Relaxed point defects in GaCsO2 (I-42d)

Each is one defect in a periodic cell, named by the atoms that it adds and removes. Nearby atoms may have rearranged, and its site needn't be the most stable one. Unless it was free, the lattice is the bulk crystal's, which may come from another functional.

One O vacancy (Cs12Ga12O23, charge +2), loosely relaxed in r2SCAN:
47
Lattice="5.9085 0 -8.1501 8.8628 -2.9543 4.0751 2.9543 -8.8628 -4.0751" pbc="T T T"
Cs 11.763 -8.787 -10.087
Ga 8.795 -5.557 -9.941
O 7.446 -6.38 -9.121
Ga 11.845 -5.958 -8.158
Cs 8.811 -8.917 -8.026
Cs 8.838 -2.8 -8.036
O 12.228 -10.314 -7.168
O 5.462 -7.432 -7.207
O 6.316 -4.393 -7.205
O 11.329 -7.361 -7.096
O 5.472 -1.422 -7.045
Ga 11.81 -8.865 -6.112
Ga 5.936 -8.817 -6.097
Cs 8.883 -5.856 -6.081
Ga 5.924 -2.984 -6.081
O 7.464 -8.405 -5.18
O 13.355 -8.425 -5.188
O 7.45 -2.526 -5.179
O 10.38 -9.333 -5.043
O 10.405 -3.399 -5.004
O 4.482 -3.336 -5.002
O 4.577 -8.914 -4.782
Ga 14.714 -3.327 -4.348
Ga 14.742 -8.866 -4.08
Ga 8.88 -8.846 -4.076
Cs 5.952 -5.902 -4.093
Cs 11.841 -5.94 -4.091
Ga 8.862 -2.959 -4.064
O 2.5 -4.536 -3.191
O 9.321 -7.35 -3.09
O 8.378 -10.271 -2.99
O 8.379 -4.42 -3.04
O 3.165 -1.605 -2.815
Cs 11.815 -8.845 -2.11
Ga 8.877 -5.9 -2.048
Cs 5.888 -2.969 -2.007
Cs 11.766 -2.953 -2.034
O 4.571 -5.779 -1.307
O 10.371 -5.445 -1.049
O 7.473 -6.374 -0.927
Cs 8.835 -8.98 -0.105
Cs 8.845 -2.967 -0.056
Ga 11.807 -5.88 -0.007
O 6.197 -4.372 0.876
Cs 8.837 -6.034 1.865
Ga 5.843 -2.954 1.989
O 7.453 -2.575 2.923

One O vacancy (Cs12Ga12O23, charge +1, atomic moments summing to 0.6 μB), loosely relaxed in r2SCAN:
47
Lattice="5.9085 0 -8.1501 8.8628 -2.9543 4.0751 2.9543 -8.8628 -4.0751" pbc="T T T"
Ga 8.815 -5.895 -10.181
Cs 11.794 -8.861 -10.127
O 7.458 -6.378 -9.073
Cs 8.835 -8.913 -8.051
Cs 8.817 -2.902 -8.133
O 5.436 -7.424 -7.188
O 12.242 -10.326 -7.14
O 11.336 -7.374 -7.115
O 6.3 -4.406 -7.147
O 5.425 -1.433 -7.084
Ga 11.822 -8.857 -6.11
Ga 5.909 -8.822 -6.081
Cs 8.883 -5.888 -6.102
Ga 5.91 -2.943 -6.087
O 7.48 -8.401 -5.22
O 13.351 -8.408 -5.163
O 7.442 -2.513 -5.163
O 10.389 -9.325 -5.04
O 10.405 -3.384 -5.016
O 4.488 -3.344 -4.982
O 4.572 -9.011 -4.787
Ga 14.76 -8.862 -4.07
Ga 8.874 -8.845 -4.09
Cs 5.953 -5.912 -4.124
Cs 11.822 -5.877 -4.092
Ga 8.867 -2.952 -4.069
Ga 14.711 -2.986 -4.094
O 9.312 -7.353 -3.093
O 2.464 -4.525 -3.144
O 8.392 -4.423 -3.054
O 8.369 -10.287 -3.037
O 3.201 -1.578 -2.862
Cs 11.826 -8.827 -2.097
Ga 8.883 -5.897 -2.045
Cs 5.899 -3.019 -2.016
Cs 11.755 -2.963 -1.997
O 4.569 -5.731 -1.312
O 10.392 -5.45 -1.069
O 7.488 -6.36 -0.919
Cs 8.809 -8.903 -0.079
Ga 5.923 -5.963 -0.034
Ga 11.8 -5.917 0.012
Cs 8.817 -2.954 -0.033
O 6.187 -4.389 0.891
Cs 8.86 -5.945 1.972
Ga 5.865 -2.939 1.992
O 7.47 -2.562 2.89

One Cs vacancy (Cs11Ga12O24, charge -1), loosely relaxed in r2SCAN:
47
Lattice="5.9085 0 -8.1501 8.8628 -2.9543 4.0751 2.9543 -8.8628 -4.0751" pbc="T T T"
Cs 11.437 -8.858 -9.943
O 7.397 -6.268 -9.17
Cs 14.695 -8.963 -8.153
O 11.432 -7.382 -7.155
O 5.521 -1.516 -7.219
O 12.247 -10.39 -7.073
O 5.494 -7.358 -7.123
O 6.367 -4.427 -7.117
Cs 8.842 -6.31 -6.388
Ga 5.921 -8.854 -6.118
Ga 11.793 -8.864 -6.111
Cs 14.777 -5.925 -6.11
Ga 11.798 -2.97 -6.123
Ga 5.922 -2.94 -6.11
O 13.278 -8.406 -5.087
O 10.311 -3.468 -5.138
O 4.416 -3.381 -5.126
O 7.383 -2.558 -5.058
O 10.359 -9.258 -5.005
O 7.339 -8.454 -5.012
Ga 14.762 -8.83 -4.078
Cs 11.724 -5.851 -4.089
Ga 8.886 -3.003 -4.065
Ga 8.835 -8.862 -4.012
Cs 5.988 -5.89 -4.042
O 3.347 -7.337 -3.157
O 2.48 -4.432 -3.088
O 3.354 -1.464 -3.079
O 8.364 -10.309 -2.974
O 9.333 -7.383 -3.033
O 8.395 -4.44 -3.02
Cs 5.923 -2.572 -2.301
Ga 2.963 -5.898 -2.063
Cs 11.828 -8.878 -2.029
Ga 8.868 -5.918 -2.024
Cs 12.246 -2.979 -1.749
O 4.485 -5.455 -1.103
O 1.457 -0.448 -1.082
O 7.418 -6.403 -0.996
O 10.357 -5.438 -1.044
Cs 8.88 -2.965 -0.094
Ga 5.933 -5.886 -0.033
Ga 11.806 -5.913 -0.01
Cs 3.011 -2.939 0.034
O 6.373 -4.405 0.972
O 7.369 -2.527 3.033
Ga 8.863 -2.955 4.023

One interstitial O atom (Cs12Ga12O25, charge -2), loosely relaxed in r2SCAN:
49
Lattice="5.9085 0 -8.1501 8.8628 -2.9543 4.0751 2.9543 -8.8628 -4.0751" pbc="T T T"
Cs 11.715 -8.775 -10.168
O 7.386 -6.333 -9.241
Cs 8.729 -2.906 -8.196
Cs 14.744 -9.042 -8.135
Ga 5.939 -5.912 -8.139
Ga 11.789 -5.911 -8.087
Ga 5.895 -0.182 -7.997
Cs 8.83 -8.734 -7.798
O 12.04 -10.312 -7.174
O 5.577 -7.439 -7.143
O 11.375 -7.323 -6.968
O 6.262 -4.503 -7.046
Ga 5.889 -2.652 -6.313
O 6.126 -0.71 -6.167
Ga 11.77 -8.887 -6.054
Cs 8.809 -5.682 -6.088
Ga 5.93 -8.84 -6.001
Ga 11.868 -2.96 -6.026
O 7.532 -2.932 -5.294
O 4.426 -3.16 -5.186
O 13.316 -8.602 -5.131
O 10.34 -9.287 -4.941
O 7.383 -8.321 -4.947
O 10.493 -3.402 -4.861
Cs 11.689 -6.09 -4.093
Cs 5.915 -5.687 -4.144
Ga 8.861 -2.996 -4.072
Ga 3.024 -2.879 -4.041
Ga 8.836 -8.855 -3.932
O 14.117 -4.993 -3.94
O 3.4 -7.168 -3.39
O 8.35 -10.38 -3.006
O 2.638 -4.351 -3.012
O 8.443 -4.436 -2.95
O 3.476 -1.474 -2.911
O 9.301 -7.466 -2.809
Ga 2.984 -5.945 -2.11
Cs 11.995 -3.086 -2.009
Cs 11.889 -8.879 -1.924
Ga 8.871 -5.904 -1.921
Cs 5.949 -2.956 -1.881
O 4.408 -5.546 -0.974
O 1.492 -0.441 -0.985
O 7.374 -6.35 -0.928
O 10.332 -5.397 -0.899
Cs 8.965 -2.925 0.115
O 6.303 -4.367 0.976
Cs 8.828 -6.08 1.865
O 7.443 -2.446 3.072

One interstitial O atom (Cs12Ga12O25, charge -1, atomic moments summing to 0.9 μB), loosely relaxed in r2SCAN:
49
Lattice="5.9085 0 -8.1501 8.8628 -2.9543 4.0751 2.9543 -8.8628 -4.0751" pbc="T T T"
Cs 11.7 -8.86 -10.178
O 7.425 -6.29 -9.128
Cs 14.77 -9.001 -8.225
Cs 8.725 -2.985 -8.221
Ga 5.952 -5.904 -8.064
Ga 11.8 -5.926 -8.147
Ga 5.899 -0.099 -8.07
Cs 8.876 -8.77 -7.868
O 5.764 -2.174 -7.917
O 5.502 -7.492 -7.212
O 12.225 -10.284 -7.107
O 11.41 -7.316 -6.997
O 6.339 -4.643 -6.792
O 5.609 -0.803 -6.31
Ga 11.797 -2.968 -6.09
Ga 5.906 -2.875 -6.145
Ga 5.951 -8.846 -6.045
Ga 11.851 -8.833 -6.032
Cs 8.906 -5.799 -6.025
O 4.373 -3.309 -5.171
O 7.457 -8.348 -5.065
O 7.419 -2.568 -5.089
O 10.388 -9.289 -4.985
O 13.343 -8.419 -5.032
O 10.381 -3.386 -4.981
Cs 5.941 -5.858 -4.05
Ga 8.885 -8.833 -3.994
Cs 11.867 -5.873 -4.004
Ga 2.975 -2.902 -4.046
Ga 8.861 -2.932 -4.023
O 3.336 -7.198 -3.34
O 8.389 -10.313 -2.993
O 9.354 -7.374 -2.956
O 2.529 -4.369 -3.023
O 8.424 -4.393 -2.966
O 3.453 -1.498 -2.939
Ga 2.945 -5.921 -2.095
Cs 11.924 -8.862 -1.966
Ga 8.871 -5.886 -1.97
Cs 5.884 -2.97 -1.929
Cs 11.765 -2.903 -1.887
O 4.444 -5.56 -1.063
O 7.384 -6.39 -0.987
O 10.31 -5.394 -0.922
O 1.568 -0.348 -0.899
Cs 8.846 -2.919 0.106
O 6.264 -4.369 0.923
Cs 8.791 -6.064 1.795
O 7.406 -2.63 3.047

One interstitial Ga atom (Cs12Ga13O24, charge +3), loosely relaxed in r2SCAN:
49
Lattice="5.9085 0 -8.1501 8.8628 -2.9543 4.0751 2.9543 -8.8628 -4.0751" pbc="T T T"
O 7.36 -6.601 -9.377
Ga 6.002 -6.09 -8.273
Ga 11.778 -5.832 -8.119
Cs 9.276 -8.295 -7.894
O 12.005 -10.029 -7.355
O 6.626 -4.54 -7.399
O 5.497 -7.42 -7.104
O 11.492 -7.104 -6.806
O 5.531 -1.417 -6.736
Ga 6.015 -3.258 -6.4
Cs 14.644 -5.991 -6.152
Ga 5.956 -8.867 -6.121
Ga 11.707 -2.898 -6.067
Ga 11.854 -8.751 -6.027
Cs 8.834 -5.712 -5.825
O 4.342 -3.415 -5.376
O 7.489 -8.709 -5.204
O 10.038 -3.151 -5.238
O 13.377 -8.475 -5.064
O 10.454 -9.23 -4.942
O 13.157 -2.916 -4.898
O 6.857 -2.594 -4.806
Ga 5.072 -1.743 -4.848
Cs 11.766 -5.863 -4.072
Ga 8.923 -8.795 -4.025
Ga 8.702 -2.787 -4.023
Cs 5.859 -5.844 -3.905
O 3.744 -1.447 -3.578
O 3.466 -7.37 -3.277
O 9.159 -7.167 -3.204
O 2.581 -4.416 -3.009
O 8.421 -4.224 -2.937
O 8.613 -10.126 -2.806
Cs 5.97 -8.933 -2.161
Cs 11.524 -2.832 -2.216
Cs 11.802 -8.963 -2.109
Ga 2.938 -6.018 -2.129
Ga 8.764 -5.811 -2.037
Cs 6.048 -2.819 -1.797
O 1.485 -0.606 -1.11
O 7.321 -6.287 -1.01
O 4.338 -5.691 -0.991
O 10.256 -5.443 -0.993
Cs 8.842 -8.795 -0.104
Ga 11.682 -6.047 -0.106
Cs 3.085 -3.066 -0.141
Cs 8.841 -3.017 0.126
O 6.135 -4.215 0.859
Ga 8.881 -3.003 4.048

One interstitial Ga atom (Cs12Ga13O24, charge +1), relaxed in r2SCAN:
49
Lattice="5.9085 0 -8.1501 8.8628 -2.9543 4.0751 2.9543 -8.8628 -4.0751" pbc="T T T"
Ga 8.848 -6.1 -10.213
O 7.426 -6.564 -9.17
Ga 5.99 -6.147 -8.13
Cs 9.291 -8.399 -7.771
O 11.976 -10.006 -7.391
O 5.461 -1.697 -7.231
O 5.417 -7.566 -7.124
O 6.461 -4.678 -7.118
O 11.664 -7.056 -6.789
Ga 6.01 -3.19 -6.254
Ga 5.928 -9.003 -6.102
Ga 11.887 -8.738 -6.04
Cs 14.666 -6.037 -6.033
Cs 8.84 -5.688 -5.853
O 7.429 -8.451 -5.175
O 4.385 -3.343 -5.18
Ga 4.502 -1.353 -5.189
O 13.436 -8.597 -5.099
O 10.259 -3.205 -5.147
O 7.242 -2.553 -5.091
O 10.45 -9.184 -4.973
Ga 8.885 -8.76 -4.08
Ga 14.771 -3.064 -4.103
Ga 8.78 -2.791 -4.12
Cs 11.752 -5.807 -4.009
Cs 5.868 -5.927 -3.95
O 3.467 -7.534 -3.085
O 9.232 -7.203 -3.142
O 2.47 -4.673 -3.142
O 8.472 -10.16 -2.972
O 8.534 -4.209 -2.97
O 3.402 -1.749 -2.895
Cs 11.395 -2.449 -2.383
Cs 5.863 -8.988 -2.167
Cs 11.859 -8.931 -2.12
Ga 8.842 -5.774 -2.048
Cs 6.043 -2.81 -2.007
O 7.329 -6.219 -1.101
O 4.38 -5.636 -1
O 10.329 -5.49 -0.976
O 1.482 -0.611 -1.016
Cs 8.823 -8.626 -0.301
Cs 3.081 -3.094 -0.112
Ga 5.915 -5.804 0.011
Ga 11.694 -6.078 0.083
Cs 8.877 -3.064 0.098
O 6.247 -4.2 0.845
Ga 5.887 -2.846 2.026
O 7.354 -2.569 3.115

One interstitial Ga atom (Cs12Ga13O24, charge +2, atomic moments summing to 0.8 μB), loosely relaxed in r2SCAN:
49
Lattice="5.9085 0 -8.1501 8.8628 -2.9543 4.0751 2.9543 -8.8628 -4.0751" pbc="T T T"
Ga 8.848 -6.086 -10.19
O 7.426 -6.625 -9.166
Ga 5.998 -6.108 -8.146
Cs 9.359 -8.416 -7.816
O 12.08 -10.053 -7.359
O 6.485 -4.557 -7.223
O 5.401 -7.45 -7.046
O 5.406 -1.514 -6.963
O 11.627 -7.098 -6.804
Ga 6.039 -3.153 -6.247
Ga 5.924 -8.939 -6.124
Ga 11.91 -8.767 -6.038
Cs 14.615 -6.023 -6.046
Cs 8.827 -5.716 -5.867
O 7.462 -8.555 -5.216
O 4.364 -3.301 -5.172
O 10.226 -3.236 -5.173
O 13.441 -8.559 -5.097
O 10.465 -9.234 -4.991
O 7.172 -2.526 -4.978
Ga 4.564 -1.422 -5.018
Ga 8.909 -8.801 -4.088
Ga 14.784 -3.029 -4.098
Ga 8.784 -2.81 -4.1
Cs 5.871 -5.914 -3.96
Cs 11.736 -5.844 -4.026
O 3.462 -1.517 -3.295
O 3.473 -7.44 -3.171
O 9.219 -7.222 -3.184
O 8.497 -10.183 -2.96
O 2.456 -4.547 -2.983
O 8.492 -4.231 -2.97
Cs 11.43 -2.583 -2.346
Cs 5.919 -8.98 -2.184
Cs 11.814 -8.932 -2.122
Ga 8.799 -5.815 -2.08
Cs 6.015 -2.835 -1.98
O 7.32 -6.282 -1.095
O 4.383 -5.644 -0.986
O 10.297 -5.508 -1.03
O 1.493 -0.649 -1.035
Cs 8.828 -8.686 -0.234
Cs 3.11 -3.091 -0.136
Ga 11.617 -6.09 0.049
Ga 5.917 -5.829 0.014
Cs 8.86 -3.06 0.094
O 6.261 -4.227 0.843
Ga 5.875 -2.881 2.022
O 7.339 -2.653 3.13

O in place of one Cs atom (Cs11Ga12O25, charge -1), loosely relaxed in r2SCAN:
48
Lattice="5.9085 0 -8.1501 8.8628 -2.9543 4.0751 2.9543 -8.8628 -4.0751" pbc="T T T"
Cs 11.374 -8.819 -9.936
O 7.34 -6.198 -9.162
Ga 11.727 -5.848 -8.155
Cs 14.643 -8.948 -8.127
O 5.498 -7.317 -7.1
O 11.316 -7.314 -7.09
O 6.266 -4.388 -7.102
O 12.107 -10.321 -6.975
Cs 8.718 -6.178 -6.413
Ga 5.647 -2.886 -6.277
Ga 5.947 -8.804 -6.089
Cs 14.649 -5.868 -6.13
Ga 11.702 -8.782 -6.046
O 8.21 -2.82 -5.465
O 4.165 -3.268 -5.279
O 13.226 -8.351 -5.078
O 7.344 -8.332 -4.983
O 6.868 -2.366 -4.965
O 10.306 -9.168 -4.901
O 10.88 -3.195 -4.544
Ga 14.7 -8.793 -4.079
Cs 11.592 -5.911 -4.085
Cs 5.944 -5.768 -3.998
Ga 8.771 -8.802 -3.919
Ga 9.194 -2.986 -3.88
O 14.204 -4.455 -3.358
O 3.217 -7.338 -3.155
O 2.447 -4.392 -3.091
O 8.445 -4.43 -3.031
O 3.41 -1.434 -3.026
O 8.23 -10.265 -2.924
O 9.276 -7.371 -2.875
Cs 5.979 -2.535 -2.223
Ga 2.894 -5.876 -2.079
Cs 11.824 -8.767 -2.026
Ga 8.804 -5.873 -1.928
Cs 12.319 -2.961 -1.686
O 4.435 -5.47 -1.158
O 1.552 -0.447 -0.987
O 7.324 -6.334 -0.941
O 10.194 -5.317 -0.861
Ga 11.814 -11.778 -0.145
Cs 3.004 -2.951 -0.109
Ga 11.717 -5.833 0.029
Cs 8.922 -2.851 -0.046
O 6.112 -4.346 1.01
Ga 5.95 -2.86 2.074
O 7.628 -2.424 2.666

O in place of one Cs atom (Cs11Ga12O25, charge -3), loosely relaxed in r2SCAN:
48
Lattice="5.9085 0 -8.1501 8.8628 -2.9543 4.0751 2.9543 -8.8628 -4.0751" pbc="T T T"
Cs 11.536 -8.822 -9.911
O 7.28 -5.966 -9.39
Cs 14.685 -8.942 -8.109
O 7.733 -8.914 -7.394
O 5.711 -1.626 -7.419
O 5.416 -7.316 -7.198
O 11.456 -7.34 -7.182
O 12.19 -10.351 -7.053
O 6.381 -4.488 -7.061
Cs 8.747 -6.547 -6.556
Ga 6.192 -8.923 -6.342
Ga 5.979 -2.935 -6.159
Ga 11.75 -8.811 -6.107
Ga 11.865 -2.94 -6.05
O 4.429 -3.211 -5.207
O 13.221 -8.318 -5.087
O 10.373 -3.402 -5.059
O 7.459 -2.543 -5.136
O 10.324 -9.177 -4.987
O 7.089 -8.554 -4.663
Ga 3.083 -8.866 -4.188
Ga 14.727 -8.812 -4.116
Cs 5.92 -5.897 -4.141
Cs 11.741 -5.828 -4.084
Ga 8.896 -2.977 -4.055
Ga 8.769 -8.826 -4.003
O 2.674 -4.785 -3.53
O 9.315 -7.331 -3.068
O 8.363 -4.41 -3.034
O 8.505 -10.268 -2.88
O 3.384 -7.548 -2.915
O 2.911 -1.977 -2.658
Cs 5.877 -2.409 -2.436
Cs 11.806 -8.942 -2.146
Ga 2.987 -5.935 -2.12
Ga 8.867 -5.882 -2.049
Cs 12.502 -3.009 -1.673
O 1.442 -0.172 -1.332
O 4.46 -5.416 -1.096
O 10.396 -5.439 -1.12
O 7.445 -6.322 -0.964
Cs 8.975 -2.975 -0.145
Ga 11.804 -6.003 -0.039
Ga 5.933 -5.823 -0.032
Cs 3.081 -2.915 0.109
O 6.387 -4.383 1.029
Cs 9.009 -5.887 2.049
O 7.37 -2.506 3.181

O in place of one Cs atom (Cs11Ga12O25, charge -2, atomic moments summing to 0.8 μB), loosely relaxed in r2SCAN:
48
Lattice="5.9085 0 -8.1501 8.8628 -2.9543 4.0751 2.9543 -8.8628 -4.0751" pbc="T T T"
Cs 11.516 -8.824 -9.947
O 7.32 -6.139 -9.322
Cs 14.673 -8.898 -8.159
Cs 8.975 -2.949 -8.03
O 7.601 -9.092 -7.449
O 5.656 -1.586 -7.367
O 11.474 -7.346 -7.182
O 12.232 -10.363 -7.059
O 5.47 -7.286 -7.116
O 6.423 -4.446 -7.107
Cs 8.763 -6.565 -6.576
Ga 6.081 -8.864 -6.231
Ga 5.968 -2.93 -6.153
Ga 11.776 -8.827 -6.12
O 4.416 -3.283 -5.217
O 13.238 -8.355 -5.075
O 10.343 -3.417 -5.116
O 7.414 -2.537 -5.085
O 10.302 -9.151 -5.046
O 7.146 -8.459 -4.716
Ga 3.041 -8.864 -4.181
Ga 14.746 -8.807 -4.103
Cs 5.981 -5.855 -4.111
Cs 11.736 -5.868 -4.147
Ga 8.897 -2.972 -4.07
Ga 8.796 -8.809 -3.99
O 2.57 -4.675 -3.399
O 3.42 -7.471 -3.029
O 9.364 -7.345 -3.016
O 8.411 -4.405 -3.025
O 8.485 -10.283 -2.935
O 3.119 -1.872 -2.703
Cs 5.947 -2.547 -2.309
Cs 11.835 -8.908 -2.071
Ga 2.981 -5.935 -2.115
Ga 8.898 -5.872 -2.03
Cs 12.299 -2.99 -1.849
O 1.419 -0.274 -1.306
O 4.458 -5.434 -1.088
O 10.388 -5.384 -1.052
O 7.443 -6.321 -0.995
Cs 8.948 -2.929 -0.111
Ga 11.825 -5.977 -0.041
Ga 5.946 -5.833 -0.041
O 6.401 -4.378 0.999
Cs 9.015 -5.899 2.033
Ga 5.943 -2.944 2.069
O 7.346 -2.503 3.162

O in place of one Ga atom (Cs12Ga11O25, charge +1, atomic moments summing to 1.7 μB), loosely relaxed in r2SCAN:
48
Lattice="5.9085 0 -8.1501 8.8628 -2.9543 4.0751 2.9543 -8.8628 -4.0751" pbc="T T T"
O 7.404 -6.303 -9.273
Cs 8.936 -8.77 -8.451
O 6.357 -4.262 -7.388
O 12.157 -10.279 -7.316
O 11.369 -7.344 -7.11
O 5.771 -7.173 -6.931
Ga 11.785 -8.881 -6.171
Ga 6.144 -8.82 -6.24
Cs 8.812 -5.995 -6.186
Ga 5.854 -3.023 -6.171
Cs 14.698 -5.905 -6.059
Ga 11.758 -3.075 -6.05
O 4.34 -3.445 -5.263
O 10.226 -3.478 -5.172
O 7.312 -2.476 -5.226
O 10.338 -9.306 -5.109
O 13.282 -8.612 -5.124
O 7.367 -8.707 -4.888
O 13.157 -2.747 -4.581
Ga 8.773 -2.949 -4.153
Ga 14.818 -8.823 -4.146
Ga 8.958 -8.899 -3.972
Cs 11.677 -6.154 -4.048
Cs 5.999 -5.885 -4.037
O 14.273 -3.356 -3.979
O 3.549 -1.333 -3.342
O 8.363 -4.385 -3.073
O 13.839 -4.429 -3.108
O 9.262 -7.364 -3.013
O 3.664 -7.177 -2.978
O 2.571 -4.252 -2.99
O 8.83 -10.281 -2.718
Cs 6.017 -8.83 -2.074
Cs 5.885 -2.854 -2.109
Ga 8.821 -5.862 -2.036
Ga 3.019 -5.744 -1.999
Cs 11.618 -2.852 -2.028
Cs 11.869 -9.163 -1.811
O 1.582 -0.678 -1.551
O 7.338 -6.313 -1.04
O 10.281 -5.394 -1.015
O 4.415 -5.276 -0.87
Ga 11.799 -5.848 -0.089
Cs 8.883 -8.767 0.049
Ga 5.912 -5.869 0.027
Cs 8.785 -2.973 -0.025
Cs 2.968 -2.871 0.012
O 6.455 -4.43 1.076

O in place of one Ga atom (Cs12Ga11O25, charge +2, atomic moments summing to 0.8 μB), loosely relaxed in r2SCAN:
48
Lattice="5.9085 0 -8.1501 8.8628 -2.9543 4.0751 2.9543 -8.8628 -4.0751" pbc="T T T"
O 7.353 -6.313 -9.261
Cs 8.943 -8.791 -8.328
O 6.353 -4.255 -7.392
O 12.19 -10.289 -7.269
O 11.37 -7.337 -7.094
O 5.74 -7.171 -6.901
Ga 11.775 -8.879 -6.151
Ga 6.12 -8.808 -6.198
Cs 8.792 -5.971 -6.15
Ga 11.64 -3.056 -6.186
Cs 14.66 -5.944 -6.145
Ga 5.908 -3.099 -6.095
O 4.336 -3.356 -5.266
O 10.29 -9.305 -5.15
O 7.346 -2.479 -5.202
O 13.23 -8.587 -5.059
O 10.257 -3.466 -5.128
O 7.331 -8.669 -4.841
O 13.359 -2.806 -4.707
Ga 14.776 -8.829 -4.12
Cs 11.674 -6.099 -4.073
Ga 8.791 -2.951 -4.106
Ga 8.951 -8.86 -3.987
Cs 5.998 -5.916 -4.007
O 14.369 -3.357 -3.993
O 3.522 -1.358 -3.256
O 13.955 -4.422 -3.21
O 8.357 -4.403 -3.076
O 2.528 -4.295 -3.058
O 9.316 -7.353 -3.014
O 3.661 -7.203 -2.848
O 8.841 -10.241 -2.713
Cs 5.909 -2.874 -2.081
Cs 5.997 -8.875 -2.049
Ga 8.84 -5.866 -2.033
Ga 2.928 -5.707 -1.976
Cs 11.669 -2.884 -2.048
Cs 11.865 -9.02 -1.867
O 1.566 -0.705 -1.525
O 7.362 -6.354 -1.038
O 4.437 -5.365 -0.979
O 10.283 -5.354 -1.012
Ga 11.781 -5.825 -0.076
Cs 8.851 -8.81 0.014
Ga 5.918 -5.912 -0.005
Cs 2.927 -2.879 -0.048
Cs 8.834 -2.921 -0.009
O 6.393 -4.394 0.976

Ga in place of one O atom (Cs12Ga13O23, charge +1), relaxed in r2SCAN:
48
Lattice="5.9085 0 -8.1501 8.8628 -2.9543 4.0751 2.9543 -8.8628 -4.0751" pbc="T T T"
O 7.29 -6.298 -9.263
Ga 6.257 -0.598 -8.266
Cs 8.999 -8.786 -8.186
Ga 5.897 -5.986 -8.058
Cs 8.955 -2.888 -7.934
O 5.479 -1.996 -7.431
O 12.259 -10.199 -7.206
O 5.437 -7.413 -6.991
O 11.531 -7.263 -7.014
O 6.503 -4.675 -6.923
Ga 5.932 -9.023 -6.261
Ga 11.807 -8.825 -6.067
Cs 14.627 -6.164 -6.117
Cs 8.932 -5.947 -6.073
Ga 5.934 -3.15 -6.07
Ga 11.907 -2.853 -5.961
O 10.218 -9.253 -5.214
O 4.437 -3.589 -5.072
O 7.378 -2.449 -5.129
O 10.394 -3.294 -5.012
O 7.17 -8.784 -4.919
O 13.184 -8.52 -4.869
Cs 5.988 -5.989 -4.155
Ga 8.811 -8.86 -4.093
Cs 11.738 -5.827 -4.079
Ga 3.01 -2.863 -4.124
Ga 8.85 -2.863 -4.071
Ga 2.815 -7.36 -3.487
O 3.615 -1.229 -3.534
O 9.095 -7.247 -3.241
O 8.414 -4.303 -3.014
O 8.68 -10.147 -2.775
O 2.63 -3.836 -2.605
Cs 11.74 -8.778 -2.302
Ga 8.827 -5.841 -2.081
Cs 5.831 -2.961 -2.101
Cs 11.727 -2.914 -2.042
Cs 6.031 -8.766 -1.945
Ga 2.863 -5.509 -1.945
O 1.443 -0.967 -1.514
O 10.378 -5.615 -1.109
O 7.358 -6.208 -1.015
O 4.361 -5.51 -0.87
O 10.473 -11.309 -0.702
Cs 8.818 -8.774 -0.078
Cs 8.817 -3.039 -0.025
Ga 5.933 -5.787 0.081
O 6.388 -4.296 1.109

Ga in place of one O atom (Cs12Ga13O23, charge -1), loosely relaxed in r2SCAN:
48
Lattice="5.9085 0 -8.1501 8.8628 -2.9543 4.0751 2.9543 -8.8628 -4.0751" pbc="T T T"
Cs 12.562 -9.073 -9.683
O 7.424 -6.206 -9.183
Ga 5.937 -5.874 -8.155
Cs 8.965 -8.859 -8.075
Ga 11.767 -5.863 -8.08
Cs 8.634 -2.613 -8.01
O 5.372 -1.674 -7.376
O 12.254 -10.443 -7.05
O 11.408 -7.423 -7.148
O 5.439 -7.318 -7.145
O 6.367 -4.482 -7.029
Ga 5.821 -8.891 -6.281
Cs 8.874 -5.868 -6.216
Ga 11.765 -3.009 -6.152
Ga 11.836 -8.891 -6.118
Cs 14.646 -6.002 -6.05
Ga 5.821 -2.964 -6.133
O 10.291 -9.271 -5.183
O 10.199 -3.355 -5.199
O 7.255 -8.552 -5.147
O 4.342 -3.498 -5.148
O 13.259 -8.434 -5.042
O 7.248 -2.5 -5.018
Ga 8.78 -8.942 -4.18
Cs 5.988 -5.927 -4.24
Cs 11.673 -5.895 -4.081
Ga 8.775 -2.988 -4.079
O 3.453 -1.23 -3.47
O 8.391 -4.527 -3.142
O 9.121 -7.533 -3.026
Ga 4.051 -7.586 -2.675
O 2.612 -3.924 -2.647
Cs 11.814 -8.952 -2.281
Ga 8.788 -5.984 -2.069
Cs 5.723 -2.97 -2.082
Cs 11.856 -2.93 -2.068
Ga 3.127 -5.56 -1.871
O 1.237 -0.57 -1.528
O 10.316 -5.612 -1.113
O 7.335 -6.234 -0.982
O 4.319 -5.021 -0.512
Cs 8.752 -3.11 -0.122
Ga 11.804 -5.828 -0.038
Cs 9.43 -8.783 0.249
O 5.534 -1.694 0.738
O 6.453 -4.569 1.252
O 7.232 -2.469 3.085
Ga 8.839 -3.035 3.899

Ga in place of one O atom (Cs12Ga13O23, charge -3), loosely relaxed in r2SCAN:
48
Lattice="5.9085 0 -8.1501 8.8628 -2.9543 4.0751 2.9543 -8.8628 -4.0751" pbc="T T T"
Cs 12.393 -8.984 -9.847
O 7.315 -6.183 -9.124
Cs 8.986 -8.947 -8.206
Cs 8.546 -2.716 -8.051
O 5.305 -7.429 -7.227
O 11.421 -7.389 -7.187
O 12.346 -10.33 -7.142
O 6.293 -4.594 -6.904
Cs 8.912 -5.957 -6.402
Cs 14.56 -6.066 -6.157
Ga 11.737 -3.015 -6.196
Ga 5.73 -8.854 -6.124
Ga 11.831 -8.849 -6.139
Ga 5.811 -3.017 -6.083
O 10.144 -3.403 -5.297
O 10.268 -9.275 -5.249
O 7.299 -8.453 -5.175
O 13.177 -8.38 -4.981
O 7.291 -2.551 -5.011
O 4.434 -3.418 -4.932
Ga 8.802 -8.871 -4.197
Cs 6.421 -5.697 -4.196
Cs 11.633 -5.834 -4.141
Ga 14.719 -3.128 -4.121
Ga 8.843 -2.944 -4.071
Ga 14.706 -8.864 -4.033
Ga 2.959 -2.877 -3.945
O 14.184 -4.849 -3.36
O 3.461 -1.243 -3.274
Ga 4.116 -7.383 -3.121
O 9.177 -7.398 -3.125
O 8.64 -4.311 -2.856
O 2.482 -3.991 -2.592
Cs 11.93 -8.791 -2.105
Ga 8.897 -5.943 -2.006
Cs 5.71 -2.937 -2.01
Ga 3.056 -5.722 -1.941
Cs 11.868 -3.002 -1.929
O 1.183 -0.758 -1.494
O 10.445 -5.663 -1.086
O 7.43 -6.275 -0.967
O 4.278 -5.023 -0.619
Ga 5.829 -5.874 -0.084
Cs 8.739 -2.992 -0.015
Cs 9.332 -8.969 0.217
O 5.539 -1.593 0.787
O 6.402 -4.518 1.071
O 7.172 -2.628 3.118
